Relaxed crystal structures

MgGa2SnN4 (I-42m), relaxed in r2SCANh:
{"group": "I-42m", "cell": {"a": 4.63, "c": 9.305}, "sites": [["Mg", "2a", 0, 0, 0], ["Ga", "4d", 0, 0.5, 0.25], ["Sn", "2b", 0, 0, 0.5], ["N", "8i", 0.2504, 0.2504, 0.1335]]}

PbMg3Ga8Sn4N16 (I-4m2), relaxed in r2SCANh:
{"group": "I-4m2", "cell": {"a": 6.64, "c": 18.763}, "sites": [["Pb", "2a", 0, 0, 0], ["Mg", "2b", 0, 0, 0.5], ["Mg", "2c", 0, 0.5, 0.25], ["Mg", "2d", 0, 0.5, 0.75], ["Ga", "16j", 0.2437, 0.2448, 0.3721], ["Sn", "4e", 0, 0, 0.2456], ["Sn", "4f", 0, 0.5, 0.5006], ["N", "8i", 0.2421, 0, 0.3131], ["N", "8i", 0.2506, 0, 0.5664], ["N", "8i", 0.2528, 0, 0.8179], ["N", "8i", 0.2766, 0, 0.0767]]}

BiMg4Ga7Sn4N16 (I-4), relaxed in r2SCANh:
{"group": "I-4", "cell": {"a": 6.662, "c": 18.748}, "sites": [["Bi", "2a", 0, 0, 0], ["Mg", "8g", 0.2449, 0.2456, 0.3713], ["Ga", "2b", 0, 0, 0.5], ["Ga", "2c", 0, 0.5, 0.25], ["Ga", "2d", 0, 0.5, 0.75], ["Ga", "4e", 0, 0, 0.2454], ["Ga", "4f", 0, 0.5, 0.5019], ["Sn", "8g", 0.2414, 0.2421, 0.6283], ["N", "8g", 0.0005, 0.757, 0.6964], ["N", "8g", 0.0015, 0.7192, 0.9307], ["N", "8g", 0.0008, 0.7497, 0.4421], ["N", "8g", 0.0033, 0.254, 0.1906]]}

Mg4Ga8TiSn3N16 (I-4m2), relaxed in r2SCANh:
{"group": "I-4m2", "cell": {"a": 6.528, "c": 18.478}, "sites": [["Mg", "4e", 0, 0, 0.252], ["Mg", "4f", 0, 0.5, 0.0001], ["Ga", "16j", 0.2471, 0.2478, 0.8764], ["Ti", "2a", 0, 0, 0], ["Sn", "2b", 0, 0, 0.5], ["Sn", "2c", 0, 0.5, 0.25], ["Sn", "2d", 0, 0.5, 0.75], ["N", "8i", 0.2357, 0, 0.9373], ["N", "8i", 0.2486, 0, 0.1836], ["N", "8i", 0.2502, 0, 0.4333], ["N", "8i", 0.2529, 0, 0.6814]]}

Mg4Ga8Sn4AsN15 (Cm), relaxed in r2SCANh:
{"group": "Cm", "cell": {"a": 19.923, "b": 6.686, "c": 6.65, "beta": 109.5}, "sites": [["Mg", "2a", 0, 0, 0], ["Mg", "2a", 0.2252, 0, 0.6828], ["Mg", "2a", 0.4806, 0, 0.4332], ["Mg", "2a", 0.733, 0, 0.1852], ["Ga", "4b", 0.1057, 0.2554, 0.808], ["Ga", "4b", 0.1107, 0.2603, 0.3143], ["Ga", "4b", 0.3461, 0.2204, 0.5507], ["Ga", "4b", 0.3566, 0.2483, 0.0614], ["Sn", "2a", 0.2264, 0, 0.1689], ["Sn", "2a", 0.4804, 0, 0.9336], ["Sn", "2a", 0.7328, 0, 0.6921], ["Sn", "2a", 0.9891, 0, 0.4302], ["As", "2a", 0.9153, 0, 0.6521], ["N", "2a", 0.1584, 0, 0.8605], ["N", "2a", 0.1633, 0, 0.3609], ["N", "2a", 0.4129, 0, 0.6176], ["N", "2a", 0.4144, 0, 0.1162], ["N", "2a", 0.665, 0, 0.8682], ["N", "2a", 0.6702, 0, 0.3763], ["N", "2a", 0.9153, 0, 0.1224], ["N", "4b", 0.0513, 0.2563, 0.4974], ["N", "4b", 0.052, 0.2637, 0.0101], ["N", "4b", 0.2933, 0.2421, 0.7573], ["N", "4b", 0.2945, 0.2409, 0.243]]}

Mg3CdGa8Sn4N16 (I-4m2), relaxed in r2SCANh:
{"group": "I-4m2", "cell": {"a": 6.581, "c": 18.697}, "sites": [["Mg", "2a", 0, 0, 0], ["Mg", "2b", 0, 0, 0.5], ["Mg", "2c", 0, 0.5, 0.25], ["Cd", "2d", 0, 0.5, 0.75], ["Ga", "16j", 0.2473, 0.2522, 0.1238], ["Sn", "4e", 0, 0, 0.2499], ["Sn", "4f", 0, 0.5, 0.502], ["N", "8i", 0.2357, 0, 0.3216], ["N", "8i", 0.2489, 0, 0.0673], ["N", "8i", 0.2497, 0, 0.8166], ["N", "8i", 0.2537, 0, 0.5651]]}

Mg4InGa7Sn4N16 (I-4), relaxed in r2SCANh:
{"group": "I-4", "cell": {"a": 6.603, "c": 18.689}, "sites": [["Mg", "8g", 0.2476, 0.2481, 0.3732], ["In", "2a", 0, 0, 0], ["Ga", "2b", 0, 0, 0.5], ["Ga", "2c", 0, 0.5, 0.25], ["Ga", "2d", 0, 0.5, 0.75], ["Ga", "4e", 0, 0, 0.2477], ["Ga", "4f", 0, 0.5, 0.5009], ["Sn", "8g", 0.2453, 0.2458, 0.6266], ["N", "8g", 0.0003, 0.7534, 0.6941], ["N", "8g", 0.001, 0.7335, 0.9363], ["N", "8g", 0.0005, 0.7499, 0.4419], ["N", "8g", 0.0021, 0.2519, 0.1912]]}

Mg3ZnGa8Sn4N16 (I-4m2), relaxed in r2SCANh:
{"group": "I-4m2", "cell": {"a": 6.535, "c": 18.61}, "sites": [["Mg", "2a", 0, 0, 0], ["Mg", "2b", 0, 0, 0.5], ["Mg", "2c", 0, 0.5, 0.25], ["Zn", "2d", 0, 0.5, 0.75], ["Ga", "16j", 0.2491, 0.2502, 0.6252], ["Sn", "4e", 0, 0, 0.2503], ["Sn", "4f", 0, 0.5, 0.0004], ["N", "8i", 0.2497, 0, 0.6832], ["N", "8i", 0.2497, 0, 0.9329], ["N", "8i", 0.2511, 0, 0.1838], ["N", "8i", 0.2506, 0, 0.4334]]}

Mg4Ga7AlSn4N16 (I-4), relaxed in r2SCANh:
{"group": "I-4", "cell": {"a": 6.535, "c": 18.584}, "sites": [["Mg", "8g", 0.2489, 0.2503, 0.6255], ["Ga", "2a", 0, 0, 0], ["Ga", "2b", 0, 0, 0.5], ["Ga", "2c", 0, 0.5, 0.25], ["Ga", "4e", 0, 0, 0.2501], ["Ga", "4f", 0, 0.5, 0.0006], ["Al", "2d", 0, 0.5, 0.75], ["Sn", "8g", 0.2487, 0.251, 0.8746], ["N", "8g", 0.0002, 0.7501, 0.1918], ["N", "8g", 0.0001, 0.7495, 0.9419], ["N", "8g", 0.0007, 0.2492, 0.4412], ["N", "8g", 0.001, 0.7441, 0.6934]]}

Mg4Ga8Sn3SiN16 (I-4m2), relaxed in r2SCANh:
{"group": "I-4m2", "cell": {"a": 6.519, "c": 18.159}, "sites": [["Mg", "4e", 0, 0, 0.2491], ["Mg", "4f", 0, 0.5, 0.0056], ["Ga", "16j", 0.2424, 0.2557, 0.6287], ["Sn", "2a", 0, 0, 0], ["Sn", "2b", 0, 0, 0.5], ["Sn", "2c", 0, 0.5, 0.25], ["Si", "2d", 0, 0.5, 0.75], ["N", "8i", 0.2422, 0, 0.928], ["N", "8i", 0.248, 0, 0.6838], ["N", "8i", 0.2547, 0, 0.4343], ["N", "8i", 0.2794, 0, 0.1928]]}

PbMg3Ga8Sn4N16 (I-4m2), no spin, relaxed in r2SCANh:
{"group": "I-4m2", "cell": {"a": 6.64, "c": 18.763}, "sites": [["Pb", "2a", 0, 0, 0], ["Mg", "2b", 0, 0, 0.5], ["Mg", "2c", 0, 0.5, 0.25], ["Mg", "2d", 0, 0.5, 0.75], ["Ga", "16j", 0.2437, 0.2448, 0.3721], ["Sn", "4e", 0, 0, 0.2456], ["Sn", "4f", 0, 0.5, 0.5006], ["N", "8i", 0.2421, 0, 0.3131], ["N", "8i", 0.2506, 0, 0.5664], ["N", "8i", 0.2528, 0, 0.8179], ["N", "8i", 0.2766, 0, 0.0767]]}
